Relaxed surfaces of YNiSn3 (I4/mmm)

Miller indices refer to the conventional cell with roughly a = 4.4 Å, c = 24.2 Å. A slab's termination, or an adsorbate's site, needn't be the most stable one. Unless it was free, the lattice is the bulk crystal's, which may come from another functional.

A (112) slab with H added as an adsorbate (1 H, 6 Ni, 18 Sn and 6 Y atoms), relaxed in RPBE with the first 18 atoms held:
31
Lattice="6.278 0 0 0 12.7195 0 0 0 22.985" pbc="T T F"
Ni 0 2.123 6.796
Sn 0 4.612 7.043
Sn 1.516 10.024 6.966
Sn 4.762 10.024 6.966
Sn 1.671 0.215 7.124
Sn 4.607 0.215 7.124
Y 3.139 2.911 7.065
Sn 3.139 5.863 7.757
Y 0 7.48 8.046
Ni 3.139 8.343 8.128
Ni 3.139 1.247 9.369
Y 0 2.084 9.426
Sn 1.61 9.374 10.086
Sn 4.668 9.374 10.086
Sn 3.139 3.721 10.238
Sn 0 5.125 10.247
Sn 1.529 12.191 10.399
Sn 4.749 12.191 10.399
Y 3.157 6.752 11.013
Ni 6.248 7.583 11.124
Ni 6.265 0.534 12.349
Y 3.163 1.382 12.429
Sn 0.039 3.025 12.699
Sn 1.51 8.754 13.143
Sn 3.261 4.281 13.406
Sn 4.759 8.538 13.448
Sn 4.628 11.492 13.461
Y 0.149 5.97 13.569
Sn 1.585 11.635 13.611
Ni 2.919 6.728 13.852
H 1.857 6.363 14.978

A (112) slab with CH3 added as an adsorbate (1 C, 3 H, 6 Ni, 18 Sn and 6 Y atoms), relaxed in RPBE with the first 18 atoms held:
34
Lattice="6.278 0 0 0 12.7195 0 0 0 22.985" pbc="T T F"
Ni 0 2.123 6.796
Sn 0 4.612 7.043
Sn 1.516 10.024 6.966
Sn 4.762 10.024 6.966
Sn 1.671 0.215 7.124
Sn 4.607 0.215 7.124
Y 3.139 2.911 7.065
Sn 3.139 5.863 7.757
Y 0 7.48 8.046
Ni 3.139 8.343 8.128
Ni 3.139 1.247 9.369
Y 0 2.084 9.426
Sn 1.61 9.374 10.086
Sn 4.668 9.374 10.086
Sn 3.139 3.721 10.238
Sn 0 5.125 10.247
Sn 1.529 12.191 10.399
Sn 4.749 12.191 10.399
Y 3.164 6.755 11.023
Ni 6.237 7.582 11.126
Ni 6.265 0.525 12.351
Y 3.16 1.368 12.433
Sn 0.021 3.021 12.691
Sn 1.53 8.753 13.106
Sn 3.331 4.286 13.327
Sn 4.746 8.497 13.44
Sn 4.629 11.467 13.45
Y 0.213 5.964 13.625
Sn 1.581 11.626 13.618
Ni 2.861 6.699 13.954
C 1.702 6.289 15.654
H 1.516 5.236 15.946
H 0.778 6.874 15.884
H 2.439 6.675 16.375

A (112) slab with CH3 added as an adsorbate (1 C, 3 H, 6 Ni, 18 Sn and 6 Y atoms), relaxed in RPBE with the first 18 atoms held:
34
Lattice="6.278 0 0 0 12.7195 0 0 0 22.985" pbc="T T F"
Ni 0 2.123 6.796
Sn 0 4.612 7.043
Sn 1.516 10.024 6.966
Sn 4.762 10.024 6.966
Sn 1.671 0.215 7.124
Sn 4.607 0.215 7.124
Y 3.139 2.911 7.065
Sn 3.139 5.863 7.757
Y 0 7.48 8.046
Ni 3.139 8.343 8.128
Ni 3.139 1.247 9.369
Y 0 2.084 9.426
Sn 1.61 9.374 10.086
Sn 4.668 9.374 10.086
Sn 3.139 3.721 10.238
Sn 0 5.125 10.247
Sn 1.529 12.191 10.399
Sn 4.749 12.191 10.399
Y 3.136 6.771 11.062
Ni 0.001 7.595 11.111
Ni 6.175 0.432 12.421
Y 3.162 1.341 12.432
Sn 0.017 2.908 12.783
Sn 4.789 8.664 13.331
Sn 3.116 4.226 13.401
Y 6.234 5.915 13.403
Sn 1.445 8.602 13.371
Sn 1.643 11.517 13.44
Ni 3.153 6.712 13.679
Sn 4.694 11.558 13.884
C 4.811 11.636 16.114
H 5.742 11.153 16.439
H 4.807 12.687 16.429
H 3.95 11.11 16.545

A (112) slab (6 Ni, 18 Sn and 6 Y atoms), relaxed in RPBE with the first 18 atoms held:
30
Lattice="6.278 0 0 0 12.7195 0 0 0 22.985" pbc="T T F"
Ni 0 2.123 6.796
Sn 0 4.612 7.043
Sn 1.516 10.024 6.966
Sn 4.762 10.024 6.966
Sn 1.671 0.215 7.124
Sn 4.607 0.215 7.124
Y 3.139 2.911 7.065
Sn 3.139 5.863 7.757
Y 0 7.48 8.046
Ni 3.139 8.343 8.128
Ni 3.139 1.247 9.369
Y 0 2.084 9.426
Sn 1.61 9.374 10.086
Sn 4.668 9.374 10.086
Sn 3.139 3.721 10.238
Sn 0 5.125 10.247
Sn 1.529 12.191 10.399
Sn 4.749 12.191 10.399
Y 3.141 6.776 11.06
Ni 0 7.592 11.104
Ni 0.002 0.511 12.366
Y 3.141 1.366 12.43
Sn 6.276 2.982 12.721
Sn 3.146 4.247 13.418
Y 0.009 5.944 13.423
Sn 1.467 8.64 13.363
Sn 4.816 8.63 13.377
Sn 4.651 11.541 13.503
Sn 1.626 11.551 13.518
Ni 3.135 6.728 13.683
